Relaxed structures: I41/amd Sn(110) on P6/mmm NbB2(10-11)

4 cells of Sn(110) on 4 of NbB2(10-11), with [1-1-3] along [01-1-1]; the film is strained by +1.4% and −0.8% in the plane and +0.0% along its normal. The learned potential PET-MAD placed the film on the substrate, for up to three pairs of terminations. DFT then relaxed up to 6 Å on each side of the interface, with the rest of the substrate held and the rest of the film rigid, and the same atoms of each slab alone.

The interface (B48Nb24Sn24), relaxed in r2SCAN+rVV10:
96
Lattice="-4.6474 4.2684 0 -7.7456 -4.2684 0 0 0 38.4" pbc="T T F"
B -7.744 -2.355 7.484
B -4.646 -2.355 7.484
B -6.195 1.913 7.484
B -3.097 1.913 7.484
B -9.294 -1.725 7.891
B -6.196 -1.725 7.891
Nb -10.842 0.122 7.874
Nb -7.744 0.122 7.874
Nb -4.645 0.122 7.874
Nb -1.547 0.122 7.874
B -7.745 2.544 7.891
B -4.646 2.544 7.891
B -9.294 -0.627 9.513
B -6.196 -0.627 9.513
B -3.097 -0.627 9.513
B -4.646 3.641 9.513
Nb -7.744 -2.463 9.877
Nb -4.646 -2.463 9.877
Nb -6.195 1.806 9.877
Nb -3.097 1.806 9.877
B -10.844 -0.053 10.205
B -7.745 -0.053 10.205
B -4.647 -0.053 10.205
B -1.549 -0.053 10.205
B -6.196 -3.189 11.602
B -7.746 1.079 11.602
B -4.647 1.079 11.602
B -1.549 1.079 11.602
Nb -9.294 -0.776 11.951
Nb -6.196 -0.776 11.951
Nb -3.098 -0.776 11.951
Nb -4.647 3.492 11.951
B -7.746 -2.645 12.301
B -9.295 1.624 12.301
B -6.197 1.624 12.301
B -3.098 1.624 12.301
B -7.746 -1.52 13.692
B -4.647 -1.52 13.692
B -6.197 2.748 13.692
B -3.098 2.748 13.692
Nb -6.198 -3.366 14.031
Nb -7.748 0.898 14.025
Nb -4.649 0.907 14.033
Nb -1.552 0.898 14.023
B -9.294 -0.959 14.398
B -6.198 -0.954 14.395
B -3.096 -0.952 14.391
B -4.643 3.315 14.397
B -7.747 -4.072 15.783
B -9.299 0.189 15.792
B -6.193 0.19 15.788
B -3.102 0.205 15.787
Nb -7.753 -1.665 16.122
Nb -4.644 -1.663 16.097
Nb -6.203 2.613 16.109
Nb -3.103 2.603 16.12
B -7.742 0.75 16.464
B -10.844 0.761 16.497
B -4.647 0.765 16.496
B -1.558 0.771 16.489
B -7.75 1.903 17.86
B -9.298 -2.386 18.028
B -6.194 -2.369 17.997
B -4.657 1.889 18.031
Nb -7.741 -4.205 18.114
Nb -9.294 0.08 18.15
Nb -6.21 0.065 18.136
Nb -3.11 0.05 18.166
B -7.752 -1.821 18.545
B -4.647 -1.792 18.509
B -6.205 2.473 18.518
B -3.103 2.453 18.579
Sn -7.69 2.011 20.424
Sn -11.094 -0.227 20.631
Sn -7.419 -1.008 20.744
Sn -3.306 1.09 20.864
Sn -5.024 -1.32 22.723
Sn -1.034 0.718 22.709
Sn -5.45 1.935 22.744
Sn -9.341 -0.188 22.975
Sn -2.931 -0.574 24.74
Sn -6.83 -2.648 24.776
Sn -7.112 0.474 24.783
Sn -3.337 2.468 24.773
Sn -8.914 -2.103 26.873
Sn -5.041 0.031 26.873
Sn -9.301 1.098 26.873
Sn -5.429 3.232 26.873
Sn -6.97 -1.053 28.983
Sn -11.23 0.014 28.983
Sn -3.097 1.081 28.983
Sn -7.357 2.148 28.983
Sn -4.835 -1.563 30.985
Sn -9.095 -0.496 30.985
Sn -0.962 0.571 30.985
Sn -5.223 1.638 30.985

The strained slab of I41/amd Sn(110) alone (Sn24), relaxed in r2SCAN+rVV10:
24
Lattice="-4.6474 4.2684 0 -7.7456 -4.2684 0 0 0 24" pbc="T T F"
Sn -6.265 -3.257 6.84
Sn -2.393 -1.124 6.839
Sn -6.653 -0.057 6.84
Sn -2.78 2.077 6.839
Sn -8.514 -3.466 8.758
Sn -4.64 -1.332 8.759
Sn -8.901 -0.265 8.759
Sn -5.028 1.87 8.759
Sn -6.688 -2.025 10.904
Sn -10.947 -0.959 10.905
Sn -2.814 0.109 10.905
Sn -7.075 1.176 10.905
Sn -8.882 -1.847 13.003
Sn -5.009 0.287 13.003
Sn -9.269 1.354 13.003
Sn -5.396 3.488 13.003
Sn -6.938 -0.798 15.113
Sn -11.198 0.27 15.113
Sn -3.065 1.337 15.113
Sn -7.325 2.404 15.113
Sn -4.803 -1.307 17.115
Sn -9.063 -0.24 17.115
Sn -0.93 0.827 17.115
Sn -5.19 1.894 17.115
